Relaxed structures: P4/nmm BiOF(001) on R-3c Al2O3(11-23)

3 cells of BiOF(001) on 1 of Al2O3(11-23), with [110] along [01-1-1]; the film is strained by +1.4% and −4.1% in the plane and +1.8% along its normal. The learned potential PET-MAD placed the film on the substrate, for up to three pairs of terminations. DFT then relaxed up to 6 Å on each side of the interface, with the rest of the substrate held and the rest of the film rigid, and the same atoms of each slab alone.

The interface (32 Al, 18 Bi, 18 F and 66 O atoms), relaxed in r2SCAN+rVV10:
134
Lattice="5.1145 0 0 2.2049 7.9246 0 0 0 48" pbc="T T F"
Al 4.416 0.337 7.004
O 2.74 0.616 7.014
O 3.431 3.357 7.173
O 4.097 5.739 7.198
O 6.19 3.881 7.285
Al 2.481 4.957 7.358
O 6.714 6.601 7.431
O 0.41 1.463 7.511
Al 2.046 2.3 7.498
Al 4.71 4.222 8.189
Al 4.776 6.993 8.212
O 2.776 4.918 9.182
O 2.008 2.165 9.34
O 3.492 7.645 9.32
O 3.901 0.231 9.444
Al 5.369 1.388 9.372
O 5.398 5.72 9.486
Al 2.025 6.515 9.565
O 4.568 3.009 9.659
Al 2.791 3.528 10.327
Al 2.469 0.737 10.556
O 0.639 1.24 11.22
O 1.324 4.016 11.378
Al 5.324 5.634 11.379
O 1.999 6.443 11.378
O 3.206 2.07 11.612
Al 4.996 2.879 11.612
O 3.881 4.497 11.612
O 4.556 7.27 11.781
Al 2.766 7.768 12.419
Al 2.439 5.013 12.652
O 5.763 5.512 13.29
O 4.234 0.361 13.459
Al 3.119 1.978 13.46
O 4.909 2.788 13.459
O 1.676 0.841 13.693
O 3.206 6.339 13.693
Al 4.996 7.148 13.692
O 2.351 3.615 13.862
Al 5.676 4.113 14.5
Al 5.348 1.358 14.732
O 3.558 1.856 15.37
O 4.234 4.63 15.539
Al 3.119 6.247 15.54
O 4.909 7.057 15.539
O 1.001 2.683 15.774
Al 2.791 3.492 15.773
O 1.676 5.11 15.774
O 2.352 7.884 15.943
Al 3.471 0.457 16.581
Al 5.348 5.627 16.813
O 3.558 6.125 17.451
O 2.029 0.974 17.62
Al 0.914 2.592 17.621
O 2.704 3.401 17.62
O 4.587 1.462 17.848
O 6.137 6.942 17.834
Al 2.807 7.78 17.869
O 5.265 4.22 18.023
Al 3.459 4.724 18.673
Al 3.133 1.971 18.905
O 1.346 2.456 19.593
Al 6.081 6.86 19.649
O 2.025 5.244 19.748
O 2.719 7.691 19.725
Al 5.66 4.074 19.91
O 4.624 5.731 19.902
O 3.117 0.56 20.019
O 3.901 3.289 19.956
Al 1.186 1.175 20.974
Al 3.279 6.333 20.964
O 6.522 6.8 21.677
Al 3.421 0.483 21.794
O 5.521 4.019 21.763
Al 3.884 3.168 21.879
O 4.848 1.533 21.958
O 4.031 7.573 21.966
O 2.453 2.049 22.132
O 3.108 4.868 22.212
Al 6.53 5.217 22.377
F 4.04 3.11 24.003
F 6.274 5.48 24.083
F 1.359 0.418 24.414
Bi 1.409 2.666 24.759
Bi 4.084 0.236 25.045
Bi 3.817 5.486 24.977
O 2.723 1.587 26.229
O 2.582 4.195 26.234
O 5.144 4.223 26.208
O 5.258 1.595 26.284
O 2.446 6.846 26.271
O 5.025 6.861 26.328
Bi 3.933 2.922 27.543
Bi 1.52 0.235 27.605
Bi 6.375 5.453 27.561
F 3.937 0.335 28.432
F 1.373 2.921 28.414
F 3.77 5.621 28.429
F 1.465 0.264 30.356
F 3.905 2.905 30.356
F 6.344 5.547 30.356
Bi 4.017 0.266 31.212
Bi 1.343 2.908 31.212
Bi 3.782 5.549 31.212
O 2.682 1.586 32.508
O 5.121 4.228 32.508
O 2.447 6.869 32.508
O 5.238 1.585 32.556
O 2.563 4.227 32.556
O 5.003 6.868 32.556
Bi 1.464 0.267 33.852
Bi 3.904 2.909 33.852
Bi 6.344 5.55 33.852
F 4.019 0.264 34.706
F 1.344 2.905 34.706
F 3.784 5.547 34.706
F 1.487 0.231 36.633
F 3.927 2.873 36.633
F 6.367 5.514 36.633
Bi 3.967 0.328 37.508
Bi 1.292 2.97 37.508
Bi 3.732 5.612 37.508
O 2.658 1.624 38.788
O 5.208 1.623 38.847
O 2.534 4.264 38.847
O 5.098 4.265 38.788
O 2.423 6.907 38.788
O 4.973 6.906 38.847
Bi 1.368 0.378 40.141
Bi 3.808 3.02 40.141
Bi 6.247 5.661 40.141
F 4.137 0.129 40.967
F 1.463 2.771 40.967
F 3.902 5.412 40.967

The strained slab of P4/nmm BiOF(001) alone (18 Bi, 18 F and 18 O atoms), relaxed in r2SCAN+rVV10:
54
Lattice="5.1145 0 0 2.2049 7.9246 0 0 0 30.24" pbc="T T F"
F 1.552 0.148 6.716
F 3.991 2.789 6.715
F 6.43 5.43 6.716
Bi 3.919 0.375 7.523
Bi 1.244 3.016 7.523
Bi 3.683 5.658 7.523
O 2.641 1.625 8.813
O 5.081 4.267 8.813
O 2.406 6.908 8.814
O 5.204 1.625 8.864
O 2.529 4.266 8.864
O 4.968 6.908 8.864
Bi 1.398 0.331 10.151
Bi 3.838 2.972 10.152
Bi 6.277 5.614 10.151
F 4.032 0.234 11.01
F 1.358 2.876 11.01
F 3.797 5.519 11.009
F 1.453 0.268 12.947
F 3.893 2.91 12.947
F 6.332 5.551 12.947
Bi 4.005 0.27 13.804
Bi 1.331 2.912 13.804
Bi 3.77 5.553 13.804
O 2.67 1.59 15.099
O 5.226 1.589 15.148
O 2.552 4.231 15.148
O 5.109 4.232 15.099
O 2.435 6.873 15.099
O 4.991 6.872 15.148
Bi 1.452 0.271 16.444
Bi 3.892 2.913 16.444
Bi 6.332 5.554 16.444
F 4.007 0.268 17.297
F 1.332 2.91 17.297
F 3.772 5.551 17.297
F 1.475 0.236 19.224
F 3.915 2.877 19.224
F 6.355 5.519 19.224
Bi 3.955 0.333 20.1
Bi 1.28 2.974 20.1
Bi 3.72 5.616 20.1
O 2.646 1.628 21.38
O 5.196 1.627 21.438
O 2.522 4.269 21.438
O 5.086 4.269 21.38
O 2.411 6.911 21.38
O 4.962 6.91 21.438
Bi 1.356 0.383 22.733
Bi 3.796 3.024 22.733
Bi 6.236 5.666 22.733
F 4.125 0.133 23.558
F 1.451 2.775 23.558
F 3.89 5.416 23.558
